Relaxed surfaces of Mn3Co4Ge (I4/mmm)

Miller indices refer to the conventional cell with roughly a = 4.0 Å, c = 11.5 Å. A slab's termination, or an adsorbate's site, needn't be the most stable one. Unless it was free, the lattice is the bulk crystal's, which may come from another functional.

A (001) slab (8 Co, 2 Ge and 6 Mn atoms, net moment 27.2 μB), relaxed in RPBE with the first 10 atoms held:
16
Lattice="4.0764 0 0 0 4.0764 0 0 0 24.3916" pbc="T T F"
Mn 0 0 5.845
Ge 2.038 2.038 5.946
Co 2.038 0 7.319
Co 0 2.038 7.319
Mn 0 0 8.794
Mn 2.038 2.038 8.772
Co 2.038 0 10.215
Co 0 2.038 10.215
Ge 0 0 11.676
Mn 2.038 2.038 11.676
Co 2.038 0 13.129
Co 0 2.038 13.129
Mn 0 0 14.586
Mn 2.038 2.038 14.59
Co 2.038 0 15.868
Co 0 2.038 15.868

A (001) slab with H added as an adsorbate (16 Co, 4 Ge, 1 H and 12 Mn atoms, net moment 54.6 μB), relaxed in RPBE with the first 20 atoms held:
33
Lattice="4.0764 4.0764 0 -4.0764 4.0764 0 0 0 24.3916" pbc="T T F"
Mn 0 0 5.845
Mn 0 4.076 5.845
Ge -2.038 2.038 5.946
Ge 2.038 2.038 5.946
Co 0 2.038 7.319
Co -2.038 4.076 7.319
Co 2.038 4.076 7.319
Co 0 6.115 7.319
Mn 0 0 8.794
Mn -2.038 2.038 8.772
Mn 2.038 2.038 8.772
Mn 0 4.076 8.794
Co 0 2.038 10.215
Co -2.038 4.076 10.215
Co 2.038 4.076 10.215
Co 0 6.115 10.215
Ge 0 0 11.676
Mn -2.038 2.038 11.676
Mn 2.038 2.038 11.676
Ge 0 4.076 11.676
Co 0 2.03 13.132
Co -2.052 4.077 13.126
Co 2.046 4.076 13.132
Co 0 6.128 13.126
Mn -0.001 4.078 14.542
Mn -2.043 2.043 14.587
Mn -2.037 6.114 14.577
Mn -4.065 4.065 14.659
Co 0.03 2.088 15.901
Co 1.989 4.047 15.901
Co -1.957 4.084 15.881
Co -0.008 6.033 15.881
H -0.469 0.469 16.366

A (001) slab with H added as an adsorbate (16 Co, 4 Ge, 1 H and 12 Mn atoms, net moment 54.3 μB), relaxed in RPBE with the first 20 atoms held:
33
Lattice="4.0764 4.0764 0 -4.0764 4.0764 0 0 0 24.3916" pbc="T T F"
Mn 0 0 5.845
Mn 0 4.076 5.845
Ge -2.038 2.038 5.946
Ge 2.038 2.038 5.946
Co 0 2.038 7.319
Co -2.038 4.076 7.319
Co 2.038 4.076 7.319
Co 0 6.115 7.319
Mn 0 0 8.794
Mn -2.038 2.038 8.772
Mn 2.038 2.038 8.772
Mn 0 4.076 8.794
Co 0 2.038 10.215
Co -2.038 4.076 10.215
Co 2.038 4.076 10.215
Co 0 6.115 10.215
Ge 0 0 11.676
Mn -2.038 2.038 11.676
Mn 2.038 2.038 11.676
Ge 0 4.076 11.676
Co 0.003 2.038 13.128
Co -2.038 4.083 13.124
Co 2.038 4.074 13.132
Co -0.003 6.115 13.128
Mn 0 0.002 14.578
Mn -2.038 2.041 14.591
Mn 0 4.079 14.578
Mn -2.038 6.103 14.61
Co -0.009 2.033 15.89
Co -2.038 4.039 15.876
Co 2.038 4.088 15.897
Co 0.009 6.109 15.89
H 2.038 2.389 16.355

A (001) slab with H added as an adsorbate (16 Co, 4 Ge, 1 H and 12 Mn atoms, net moment 54.4 μB), relaxed in RPBE with the first 20 atoms held:
33
Lattice="4.0764 4.0764 0 -4.0764 4.0764 0 0 0 24.3916" pbc="T T F"
Mn 0 0 5.845
Mn 0 4.076 5.845
Ge -2.038 2.038 5.946
Ge 2.038 2.038 5.946
Co 0 2.038 7.319
Co -2.038 4.076 7.319
Co 2.038 4.076 7.319
Co 0 6.115 7.319
Mn 0 0 8.794
Mn -2.038 2.038 8.772
Mn 2.038 2.038 8.772
Mn 0 4.076 8.794
Co 0 2.038 10.215
Co -2.038 4.076 10.215
Co 2.038 4.076 10.215
Co 0 6.115 10.215
Ge 0 0 11.676
Mn -2.038 2.038 11.676
Mn 2.038 2.038 11.676
Ge 0 4.076 11.676
Co 0 2.043 13.128
Co -2.034 4.076 13.128
Co 2.034 4.076 13.128
Co 0 6.11 13.128
Mn 0 0 14.571
Mn -2.038 2.038 14.584
Mn 2.038 2.038 14.584
Mn 0 4.076 14.618
Co 0 2.026 15.889
Co -2.051 4.076 15.889
Co 2.051 4.076 15.889
Co 0 6.127 15.889
H 0 0 16.33

A (001) slab with OH added as an adsorbate (16 Co, 4 Ge, 1 H, 12 Mn and 1 O atoms, net moment 55.5 μB), relaxed in RPBE with the first 20 atoms held:
34
Lattice="4.0764 4.0764 0 -4.0764 4.0764 0 0 0 24.3916" pbc="T T F"
Mn 0 0 5.845
Mn 0 4.076 5.845
Ge -2.038 2.038 5.946
Ge 2.038 2.038 5.946
Co 0 2.038 7.319
Co -2.038 4.076 7.319
Co 2.038 4.076 7.319
Co 0 6.115 7.319
Mn 0 0 8.794
Mn -2.038 2.038 8.772
Mn 2.038 2.038 8.772
Mn 0 4.076 8.794
Co 0 2.038 10.215
Co -2.038 4.076 10.215
Co 2.038 4.076 10.215
Co 0 6.115 10.215
Ge 0 0 11.676
Mn -2.038 2.038 11.676
Mn 2.038 2.038 11.676
Ge 0 4.076 11.676
Co 0.006 2.043 13.149
Co -2.029 4.084 13.123
Co 2.034 4.07 13.149
Co -0.008 6.106 13.123
Mn -2.049 2.049 14.554
Mn 2.016 2.061 14.623
Mn -4.064 4.064 14.572
Mn 0.021 4.056 14.591
Co -1.994 4.077 15.852
Co -0.001 6.07 15.852
Co -0.044 2.044 16.019
Co 2.032 4.12 16.019
O -0.996 0.996 17.414
H -0.372 0.372 17.828

A (001) slab (16 Co, 4 Ge and 12 Mn atoms, net moment 54.2 μB), relaxed in RPBE with the first 20 atoms held:
32
Lattice="4.0764 4.0764 0 -4.0764 4.0764 0 0 0 24.3916" pbc="T T F"
Mn 0 0 5.845
Mn 0 4.076 5.845
Ge -2.038 2.038 5.946
Ge 2.038 2.038 5.946
Co 0 2.038 7.319
Co -2.038 4.076 7.319
Co 2.038 4.076 7.319
Co 0 6.115 7.319
Mn 0 0 8.794
Mn -2.038 2.038 8.772
Mn 2.038 2.038 8.772
Mn 0 4.076 8.794
Co 0 2.038 10.215
Co -2.038 4.076 10.215
Co 2.038 4.076 10.215
Co 0 6.115 10.215
Ge 0 0 11.676
Mn -2.038 2.038 11.676
Mn 2.038 2.038 11.676
Ge 0 4.076 11.676
Co 0 2.039 13.131
Co -2.038 4.077 13.132
Co 2.037 4.076 13.131
Co 0 6.114 13.132
Mn 0 0 14.586
Mn -2.038 2.038 14.592
Mn 2.038 2.038 14.592
Mn 0 4.077 14.591
Co 0.001 2.036 15.867
Co -2.041 4.078 15.866
Co 2.041 4.076 15.867
Co -0.001 6.117 15.866
